Relaxed structures: Im-3m Ta(110) on I-43d Bi4Si3O12(110)

9 cells of Ta(110) on 1 of Bi4Si3O12(110), with [1-11] along [1-1-1]; the film is strained by +3.6% and +3.6% in the plane and −3.9% along its normal. The learned potential PET-MAD placed the film on the substrate, for up to three pairs of terminations. DFT then relaxed up to 6 Å on each side of the interface, with the rest of the substrate held and the rest of the film rigid, and the same atoms of each slab alone.

The interface (20 Bi, 60 O, 15 Si and 45 Ta atoms), relaxed in r2SCAN+rVV10:
140
Lattice="8.8671 0 0 -2.9557 8.3599 0 0 0 43.2" pbc="T T F"
O -1.236 4.658 6.952
Bi 5.412 4.82 7.667
O 4.098 3.221 7.911
O -0.188 2.297 8.095
Si -0.736 3.811 8.226
Bi 0.673 7.048 8.568
O 4.181 0.701 8.819
O 6.651 3.698 8.991
O 4.493 8.1 9.067
Si 3.809 2.229 9.167
O 0.283 4.697 9.173
Bi 0.358 1.004 9.615
O 2.231 2.367 9.603
O 2.39 6.398 9.595
O 4.858 5.55 9.748
Si 3.929 6.907 9.971
O -0.508 7.369 10.286
O 4.603 2.641 10.553
Bi 1.614 4.24 10.854
Bi 6.086 4.132 11.139
O 0.068 2.558 11.352
O 3.819 7.352 11.535
Si -0.735 6.8 11.806
O 0.095 5.418 12.044
O 6.554 6.495 12.011
Bi 4.887 0.674 12.072
O 6.561 2.07 12.343
O 4.516 4.595 12.596
Si -0.73 2.074 12.733
O -0.198 7.901 12.885
O -0.198 0.612 13.15
O 3.863 2.047 13.43
O 2.121 4.018 13.399
Bi 4.912 6.947 13.36
Si 3.695 3.657 13.628
O 2.758 8.207 13.945
O -0.571 3.067 14.018
Bi 1.957 0.736 14.533
Bi 0.479 4.916 14.533
O -2.049 7.246 15.048
O 4.236 4.027 15.121
Si 2.217 7.837 15.438
O 2.385 6.227 15.636
Bi 6.39 2.767 15.706
O 0.643 8.198 15.666
O -1.676 4.792 15.916
O 1.28 3.721 16.181
Si -2.217 6.27 16.343
O 6.037 0.357 16.505
O 5.076 6.287 16.77
O 1.604 1.249 17.02
O 8.032 2.234 17.05
Bi 3.434 4.857 16.98
Si 0.739 2.612 17.248
O 5.34 3.246 17.565
O -1.352 6.754 17.638
Bi 2.997 0 18.153
Bi 7.431 0 18.153
O 0.907 3.246 18.741
O 3.081 6.754 18.668
Si 5.172 2.612 19.058
O 6.037 1.249 19.286
O 3.599 2.234 19.256
Bi -0.999 4.857 19.326
O 0.643 6.287 19.536
O 1.483 0.432 19.663
Si 2.214 6.27 19.991
O 5.638 3.712 20.202
O 2.744 4.771 20.375
Bi 1.93 2.779 20.543
O -2.178 6.293 20.462
Si -1.807 7.814 20.939
O -0.317 3.757 21.024
O 2.392 7.226 21.297
O 8.654 0.045 21.572
Bi 5.045 5.059 21.834
O -0.519 7.871 21.907
Bi 6.966 1.088 22.208
Si -0.609 4.091 22.606
O 6.861 4.829 22.853
O 0.649 5.008 23.082
Bi 1.023 7.072 23.063
O 4.453 3.458 23.232
O -0.592 2.592 23.28
O 3.852 7.855 23.632
O 5.871 1.575 24.413
Si 4.982 2.922 24.644
Bi 1.382 2.592 24.768
Bi -1.625 7.858 25.004
Si 3.4 8.349 25.114
O 3.716 2.562 25.679
O 5.684 3.99 25.702
O 3.591 6.725 25.852
O 4.973 0.138 26.152
O 7.502 0.606 26.18
Ta 3.229 1.129 27.243
Ta 0.289 1.308 27.324
Ta 1.026 4.045 27.345
Ta 4.055 3.979 27.282
Ta 7.037 4.099 27.278
Ta 5.079 6.931 27.312
Ta -0.791 6.702 27.439
Ta 2.088 6.734 27.353
Ta 6.141 1.258 27.625
Ta -0.843 2.644 29.53
Ta 2.123 2.61 29.478
Ta 3.106 5.38 29.538
Ta 6.06 5.408 29.496
Ta -1.812 8.207 29.523
Ta 5.014 2.706 29.582
Ta 0.16 5.379 29.576
Ta 4.108 8.145 29.599
Ta 1.122 8.177 29.575
Ta 0.124 1.212 31.78
Ta 3.079 1.212 31.78
Ta 6.035 1.212 31.78
Ta 1.109 3.999 31.78
Ta 4.065 3.999 31.78
Ta 7.02 3.999 31.78
Ta -0.862 6.785 31.78
Ta 2.094 6.785 31.78
Ta 5.05 6.785 31.78
Ta -0.856 2.608 34.065
Ta 2.1 2.608 34.065
Ta 5.056 2.608 34.065
Ta 0.129 5.394 34.065
Ta 3.085 5.394 34.065
Ta 6.041 5.394 34.065
Ta -1.841 8.181 34.065
Ta 1.115 8.181 34.065
Ta 4.07 8.181 34.065
Ta 0.136 1.216 36.171
Ta 3.092 1.216 36.171
Ta 6.048 1.216 36.171
Ta 1.122 4.003 36.171
Ta 4.077 4.003 36.171
Ta 7.033 4.003 36.171
Ta -0.849 6.79 36.171
Ta 2.107 6.79 36.171
Ta 5.063 6.79 36.171

The slab of I-43d Bi4Si3O12(110) alone (20 Bi, 60 O and 15 Si atoms), relaxed in r2SCAN+rVV10:
95
Lattice="8.8671 0 0 -2.9557 8.3599 0 0 0 32" pbc="T T F"
O -1.236 4.658 6.609
Bi 5.412 4.82 7.324
O 4.098 3.221 7.568
O -0.188 2.297 7.752
Si -0.736 3.811 7.883
Bi 0.673 7.048 8.225
O 4.181 0.701 8.476
O 6.651 3.698 8.648
O 4.493 8.1 8.724
Si 3.809 2.229 8.824
O 0.283 4.697 8.83
Bi 0.358 1.004 9.272
O 2.231 2.367 9.26
O 2.39 6.398 9.252
O 4.858 5.55 9.405
Si 3.929 6.907 9.628
O -0.508 7.369 9.943
O 4.603 2.641 10.21
Bi 1.614 4.24 10.511
Bi 6.086 4.132 10.796
O 0.068 2.558 11.009
O 3.819 7.352 11.192
Si -0.735 6.8 11.463
Bi 4.887 0.674 11.728
O 0.095 5.418 11.701
O 6.554 6.495 11.668
O 6.561 2.07 12
O 4.516 4.595 12.253
Si -0.73 2.074 12.39
O -0.198 7.901 12.542
O -0.198 0.612 12.806
Bi 4.912 6.947 13.017
O 3.863 2.047 13.087
O 2.121 4.018 13.056
Si 3.695 3.657 13.285
O 2.758 8.207 13.602
O -0.571 3.067 13.675
Bi 1.957 0.736 14.19
Bi 0.479 4.916 14.19
O -2.049 7.246 14.705
O 4.236 4.027 14.778
Si 2.217 7.837 15.095
O 2.385 6.227 15.293
O 0.643 8.198 15.323
Bi 6.39 2.767 15.363
O -1.676 4.792 15.573
O 1.28 3.721 15.838
Si -2.217 6.27 16
O 6.037 0.357 16.162
O 5.076 6.287 16.426
Bi 3.434 4.857 16.637
O 1.604 1.249 16.676
O 8.032 2.234 16.707
Si 0.739 2.612 16.905
O 5.34 3.246 17.222
O -1.352 6.754 17.295
Bi 2.997 0 17.81
Bi 7.431 0 17.81
O 3.081 6.754 18.325
O 0.907 3.246 18.398
Si 5.172 2.612 18.715
O 6.037 1.249 18.943
O 3.599 2.234 18.913
Bi -0.999 4.857 18.983
O 0.643 6.287 19.193
O 1.66 0.374 19.531
Si 2.201 6.269 19.607
O 5.785 3.701 19.745
O 2.727 4.782 19.988
Bi 1.967 2.744 20.27
O -1.994 6.261 20.306
O 5.092 8.215 20.309
Si -2.206 7.846 20.558
O -0.256 4.003 20.828
O 2.411 7.181 20.982
Bi 4.82 5.019 21.198
Bi 6.402 0.841 21.481
O 3.943 3.107 21.77
O -1.77 8.182 22.104
Si -0.734 3.922 22.384
O 6.536 4.332 22.594
O 4.386 0.773 22.749
O -0.696 2.296 22.735
Bi 0.827 6.921 22.7
Si 3.753 2.232 23.154
O 4.311 8.097 23.161
O 0.163 4.851 23.328
O 4.177 5.404 23.344
O 2.168 2.122 23.441
Bi 0.49 0.899 23.775
Si 3.81 6.842 24.107
O 2.2 6.857 24.25
O 4.566 2.838 24.425
Bi 5.653 4.601 24.664
O 4.788 6.658 25.371

The strained slab of Im-3m Ta(110) alone (45 Ta atoms), relaxed in r2SCAN+rVV10:
45
Lattice="8.8671 0 0 -2.9557 8.3599 0 0 0 22.4" pbc="T T F"
Ta 0.117 1.245 6.84
Ta 3.073 1.245 6.84
Ta 6.028 1.244 6.84
Ta 1.101 4.032 6.84
Ta 4.057 4.032 6.84
Ta 7.013 4.032 6.84
Ta -0.869 6.818 6.84
Ta 2.087 6.818 6.84
Ta 5.043 6.818 6.84
Ta -0.869 2.638 8.957
Ta 2.086 2.638 8.957
Ta 5.042 2.638 8.957
Ta 0.116 5.424 8.957
Ta 3.072 5.424 8.957
Ta 6.027 5.424 8.957
Ta -1.855 8.211 8.957
Ta 1.101 8.211 8.957
Ta 4.057 8.211 8.957
Ta 0.115 1.243 11.199
Ta 3.071 1.243 11.199
Ta 6.026 1.243 11.199
Ta 1.1 4.03 11.199
Ta 4.056 4.03 11.199
Ta 7.012 4.03 11.199
Ta -0.87 6.817 11.199
Ta 2.086 6.817 11.199
Ta 5.041 6.817 11.199
Ta -0.865 2.639 13.485
Ta 2.091 2.639 13.485
Ta 5.047 2.639 13.485
Ta 0.121 5.426 13.485
Ta 3.076 5.426 13.485
Ta 6.032 5.426 13.485
Ta -1.85 8.213 13.485
Ta 1.106 8.213 13.485
Ta 4.062 8.213 13.485
Ta 0.128 1.248 15.591
Ta 3.083 1.248 15.591
Ta 6.039 1.248 15.591
Ta 1.113 4.035 15.591
Ta 4.069 4.035 15.591
Ta 7.024 4.035 15.591
Ta -0.858 6.821 15.591
Ta 2.098 6.821 15.591
Ta 5.054 6.821 15.591
